Relaxed structures: Fm-3m Al(110) on Pm-3m NiAl(110)

3 cells of Al(110) on 3 of NiAl(110), with [1-1-2] along [1-11]; the film is strained by +1.6% and +1.6% in the plane and −0.9% along its normal. The learned potential PET-MAD placed the film on the substrate, for up to three pairs of terminations. DFT then relaxed up to 6 Å on each side of the interface, with the rest of the substrate held and the rest of the film rigid, and the same atoms of each slab alone.

The interface (Al45Ni18), relaxed in r2SCAN+rVV10:
63
Lattice="2.8572 4.0408 0 -5.7145 4.0408 0 0 0 38.4" pbc="T T F"
Al -4.286 4.044 7.582
Al -1.429 4.044 7.582
Al 1.428 4.044 7.582
Ni -2.857 2.023 7.72
Ni 0 2.023 7.72
Ni -2.857 6.063 7.72
Al -1.429 2.02 9.642
Al 1.428 2.02 9.642
Al -1.429 6.061 9.642
Ni -2.858 4.04 9.697
Ni -0.001 4.04 9.697
Ni 2.856 4.04 9.697
Ni -2.857 2.02 11.665
Ni 0 2.02 11.665
Al -4.286 4.041 11.674
Al -1.429 4.041 11.674
Al 1.428 4.041 11.674
Ni -2.857 6.061 11.665
Al -1.429 2.023 13.701
Al 1.415 2.02 13.689
Ni 0 4.043 13.704
Ni 2.847 4.029 13.703
Ni -2.847 4.057 13.703
Al -1.413 6.065 13.69
Ni -2.849 2.045 15.73
Ni -0.005 2.003 15.725
Al -4.285 4.044 15.687
Al -1.394 4.04 15.748
Al 1.395 4.051 15.747
Ni -2.858 6.066 15.686
Ni -2.895 4.035 17.654
Ni -5.677 4.055 17.654
Al -4.246 6.068 17.688
Al -1.472 6.064 17.693
Al -1.421 2.031 17.789
Ni 0.006 4.055 17.891
Al -4.274 4.062 19.719
Al 0.434 2.785 19.959
Al -0.392 5.354 19.959
Al -2.838 6.086 21.098
Al -0.881 0.712 21.219
Al -1.936 3.384 21.216
Al 0.499 2.729 22.634
Al -4.266 4.067 22.561
Al -0.458 5.409 22.635
Al -2.837 6.089 23.94
Al -0.921 0.701 23.98
Al -1.894 3.395 23.979
Al 0.497 2.721 25.386
Al -4.265 4.068 25.386
Al -0.455 5.415 25.386
Al -0.934 0.699 26.808
Al -1.886 3.393 26.808
Al -2.839 6.087 26.808
Al 0.496 2.719 28.156
Al -4.266 4.066 28.156
Al -0.457 5.413 28.156
Al -0.931 0.694 29.625
Al -1.884 3.387 29.625
Al -2.836 6.081 29.625
Al 0.499 2.713 30.902
Al -4.263 4.06 30.902
Al -0.454 5.407 30.902

The strained slab of Fm-3m Al(110) alone (Al27), relaxed in r2SCAN+rVV10:
27
Lattice="2.8572 4.0408 0 -5.7145 4.0408 0 0 0 25.6" pbc="T T F"
Al 0.501 2.73 7.234
Al -4.261 4.077 7.234
Al -0.451 5.424 7.234
Al -0.927 0.71 8.565
Al -1.88 3.404 8.565
Al -2.832 6.098 8.565
Al 0.502 2.731 9.983
Al -4.261 4.078 9.983
Al -0.451 5.425 9.983
Al -0.927 0.712 11.362
Al -1.879 3.405 11.362
Al -2.832 6.099 11.362
Al 0.501 2.733 12.794
Al -4.261 4.08 12.794
Al -0.451 5.427 12.794
Al -0.93 0.711 14.215
Al -1.882 3.405 14.215
Al -2.835 6.098 14.215
Al 0.5 2.731 15.564
Al -4.263 4.078 15.564
Al -0.453 5.425 15.564
Al -0.927 0.706 17.032
Al -1.88 3.399 17.032
Al -2.832 6.093 17.032
Al 0.503 2.725 18.309
Al -4.259 4.072 18.309
Al -0.45 5.418 18.309
